Relaxed structures: P-3m1 BaMg2Sb2(0001) on Fm-3m HfO2(111)

4 cells of BaMg2Sb2(0001) on 7 of HfO2(111), with [2-1-10] along [2-31]; the film is strained by −1.3% and −1.3% in the plane and +0.9% along its normal. The learned potential PET-MAD placed the film on the substrate, for up to three pairs of terminations. DFT then relaxed up to 6 Å on each side of the interface, with the rest of the substrate held and the rest of the film rigid, and the same atoms of each slab alone.

The interface (12 Ba, 49 Hf, 24 Mg, 98 O and 24 Sb atoms), relaxed in r2SCAN+rVV10:
207
Lattice="-1.7812 9.2553 0 -7.1247 -6.1702 0 0 0 57.6" pbc="T T F"
O -7.123 -4.114 6.905
O -5.342 -1.029 6.905
O -1.779 -1.029 6.905
O -7.123 2.056 6.905
O -3.56 2.056 6.905
O -5.342 5.142 6.905
O -1.779 5.141 6.905
Hf -5.346 -3.091 7.703
Hf -7.128 -0.006 7.703
Hf -3.565 -0.006 7.703
Hf -5.346 3.079 7.703
Hf -1.784 3.079 7.703
Hf -3.565 6.164 7.703
Hf -1.784 9.249 7.703
O -7.124 -2.058 8.436
O -3.561 -2.058 8.436
O -5.343 1.027 8.436
O -1.78 1.027 8.436
O -7.124 4.112 8.436
O -3.561 4.112 8.436
O -1.78 7.197 8.436
O -5.343 -3.087 9.837
O -7.125 -0.002 9.837
O -3.562 -0.002 9.837
O -5.343 3.083 9.837
O -1.781 3.083 9.837
O -3.562 6.168 9.837
O -1.781 9.254 9.837
Hf -7.131 -2.059 10.579
Hf -3.568 -2.059 10.579
Hf -5.35 1.026 10.579
Hf -1.787 1.026 10.579
Hf -7.131 4.111 10.579
Hf -3.568 4.111 10.579
Hf -1.787 7.197 10.579
O -7.125 -4.115 11.307
O -5.344 -1.03 11.307
O -1.781 -1.03 11.307
O -7.125 2.055 11.307
O -3.563 2.055 11.307
O -5.344 5.14 11.307
O -1.782 5.14 11.307
O -7.125 -2.057 12.775
O -3.562 -2.057 12.775
O -5.343 1.028 12.775
O -1.781 1.028 12.775
O -7.125 4.114 12.775
O -3.562 4.114 12.775
O -1.781 7.199 12.775
Hf -7.125 -4.114 13.502
Hf -5.343 -1.028 13.502
Hf -1.781 -1.028 13.502
Hf -7.125 2.057 13.502
Hf -3.562 2.057 13.502
Hf -5.343 5.142 13.502
Hf -1.781 5.142 13.502
O -5.343 -3.085 14.229
O -7.125 0 14.229
O -3.562 0 14.229
O 0 0 14.229
O -5.343 3.085 14.229
O -1.781 3.085 14.229
O -3.562 6.17 14.229
O -7.125 -4.114 15.683
O -5.343 -1.028 15.683
O -1.781 -1.028 15.683
O -7.125 2.057 15.683
O -3.562 2.057 15.683
O -5.343 5.142 15.683
O -1.781 5.142 15.683
Hf -5.343 -3.085 16.41
Hf -7.125 0 16.41
Hf -3.562 0 16.41
Hf 0 0 16.41
Hf -5.343 3.085 16.41
Hf -1.781 3.085 16.41
Hf -3.562 6.17 16.41
O -7.125 -2.057 17.138
O -3.562 -2.057 17.138
O -5.343 1.028 17.138
O -1.781 1.028 17.138
O -7.125 4.114 17.138
O -3.562 4.114 17.138
O -1.781 7.199 17.138
O -5.343 -3.085 18.592
O -7.125 0 18.592
O -3.562 0 18.592
O 0 0 18.592
O -5.343 3.085 18.592
O -1.781 3.085 18.592
O -3.562 6.17 18.592
Hf -7.125 -2.057 19.319
Hf -3.562 -2.057 19.319
Hf -5.343 1.028 19.319
Hf -1.781 1.028 19.319
Hf -7.125 4.114 19.319
Hf -3.562 4.114 19.319
Hf -1.781 7.199 19.319
O -7.125 -4.114 20.046
O -5.343 -1.028 20.046
O -1.781 -1.028 20.046
O -7.125 2.057 20.046
O -3.562 2.057 20.046
O -5.343 5.142 20.046
O -1.781 5.142 20.046
O -7.137 -2.019 21.471
O -5.343 1.029 21.505
O -1.808 0.999 21.471
O -7.086 4.105 21.471
O -3.56 -2.088 21.581
O -3.535 4.131 21.581
O -1.81 7.213 21.582
Hf -7.125 -4.114 22.152
Hf -5.347 -1.04 22.227
Hf -7.133 2.066 22.227
Hf -3.55 2.06 22.227
Hf -1.758 -0.975 22.312
Hf -5.402 5.136 22.312
Hf -1.747 5.094 22.312
O -7.107 -6.008 23.011
O -5.492 -3.151 23.01
O -7.108 0.005 22.979
O -3.575 0.012 22.98
O -1.65 2.988 23.011
O -5.348 3.069 22.98
O -3.563 6.169 23.13
O -5.327 -1.113 24.319
O -7.206 2.083 24.317
O -3.498 2.115 24.319
O -1.701 -0.836 24.452
O -1.654 4.976 24.451
O -5.552 5.113 24.453
O -7.124 -4.114 25.049
Hf -7.106 0.013 25.119
Hf -3.583 0.01 25.119
Hf -5.341 3.063 25.12
Hf -3.563 6.171 25.164
Hf -5.338 -2.918 25.273
Hf -8.764 2.996 25.272
Hf -1.928 3.007 25.272
O -5.343 1.028 25.678
O -3.462 -1.992 25.836
O -3.667 4.169 25.837
O -1.776 7.079 25.836
O -6.692 -1.653 26.269
O -2.348 1.202 26.268
O -6.992 3.53 26.27
Mg -6.37 -1.477 28.231
Mg -2.66 1.386 28.231
Mg -6.995 3.163 28.232
Mg -3.559 6.164 28.646
Sb -4.503 -3.487 28.91
Sb -0.762 -0.531 28.913
Sb -1.855 4.002 28.921
Sb -5.339 1.022 29.067
Ba -7.12 -4.116 31.225
Ba -3.56 -0.99 31.253
Ba -7.976 0.492 31.253
Ba -4.486 3.573 31.256
Sb -6.23 -1.544 33.456
Sb -2.668 1.541 33.456
Sb -7.121 3.083 33.456
Sb -3.559 6.168 33.456
Mg -4.449 -3.601 34.347
Mg -0.887 -0.516 34.347
Mg -5.34 1.026 34.347
Mg -1.778 4.112 34.347
Mg -6.23 -1.545 36.361
Mg -2.667 1.54 36.361
Mg -7.12 3.083 36.361
Mg -3.558 6.168 36.361
Sb -4.449 -3.602 37.253
Sb -0.887 -0.517 37.253
Sb -5.34 1.026 37.253
Sb -1.778 4.111 37.253
Ba -7.121 -4.116 39.467
Ba -3.559 -1.03 39.467
Ba -8.011 0.512 39.467
Ba -4.449 3.597 39.467
Sb -6.23 -1.544 41.68
Sb -2.668 1.541 41.68
Sb -7.121 3.083 41.68
Sb -3.559 6.168 41.68
Mg -4.449 -3.601 42.57
Mg -0.887 -0.516 42.57
Mg -5.34 1.026 42.57
Mg -1.778 4.112 42.57
Mg -6.23 -1.545 44.584
Mg -2.667 1.54 44.584
Mg -7.12 3.083 44.584
Mg -3.558 6.168 44.584
Sb -4.449 -3.602 45.476
Sb -0.887 -0.517 45.476
Sb -5.34 1.026 45.476
Sb -1.778 4.111 45.476
Ba -7.119 -4.114 47.683
Ba -3.557 -1.029 47.683
Ba -8.01 0.513 47.683
Ba -4.448 3.599 47.683
Sb -6.231 -1.547 50.007
Sb -2.669 1.538 50.007
Sb -7.122 3.08 50.007
Sb -3.56 6.166 50.007
Mg -4.453 -3.602 50.573
Mg -0.89 -0.516 50.573
Mg -5.343 1.026 50.573
Mg -1.781 4.111 50.573

The strained slab of P-3m1 BaMg2Sb2(0001) alone (12 Ba, 24 Mg and 24 Sb atoms), relaxed in r2SCAN+rVV10:
60
Lattice="-1.7812 9.2553 0 -7.1247 -6.1702 0 0 0 35.84" pbc="T T F"
Mg -6.233 -1.552 6.809
Mg -2.671 1.533 6.81
Mg -7.124 3.076 6.81
Mg -3.563 6.161 6.811
Sb -4.451 -3.61 7.391
Sb -0.888 -0.525 7.388
Sb -5.342 1.017 7.387
Sb -1.779 4.103 7.387
Ba -7.121 -4.124 9.707
Ba -3.558 -1.04 9.707
Ba -8.011 0.503 9.708
Ba -4.448 3.588 9.709
Sb -6.226 -1.552 11.914
Sb -2.664 1.533 11.914
Sb -7.117 3.076 11.914
Sb -3.555 6.161 11.914
Mg -4.446 -3.609 12.805
Mg -0.883 -0.524 12.805
Mg -5.336 1.019 12.805
Mg -1.774 4.104 12.805
Mg -6.226 -1.552 14.819
Mg -2.663 1.533 14.819
Mg -7.116 3.075 14.819
Mg -3.554 6.16 14.819
Sb -4.445 -3.609 15.711
Sb -0.883 -0.524 15.711
Sb -5.336 1.018 15.711
Sb -1.774 4.103 15.711
Ba -7.117 -4.123 17.924
Ba -3.555 -1.038 17.924
Ba -8.008 0.505 17.924
Ba -4.445 3.59 17.924
Sb -6.226 -1.552 20.137
Sb -2.664 1.533 20.137
Sb -7.117 3.076 20.137
Sb -3.555 6.161 20.137
Mg -4.446 -3.609 21.028
Mg -0.883 -0.524 21.028
Mg -5.336 1.019 21.028
Mg -1.774 4.104 21.028
Mg -6.226 -1.552 23.042
Mg -2.663 1.533 23.042
Mg -7.116 3.075 23.042
Mg -3.554 6.16 23.042
Sb -4.445 -3.609 23.934
Sb -0.883 -0.524 23.934
Sb -5.336 1.018 23.934
Sb -1.774 4.103 23.934
Ba -7.116 -4.122 26.141
Ba -3.553 -1.037 26.141
Ba -8.006 0.506 26.141
Ba -4.444 3.591 26.141
Sb -6.228 -1.555 28.465
Sb -2.665 1.53 28.465
Sb -7.118 3.073 28.465
Sb -3.556 6.158 28.465
Mg -4.449 -3.609 29.031
Mg -0.887 -0.524 29.031
Mg -5.34 1.018 29.031
Mg -1.777 4.103 29.031
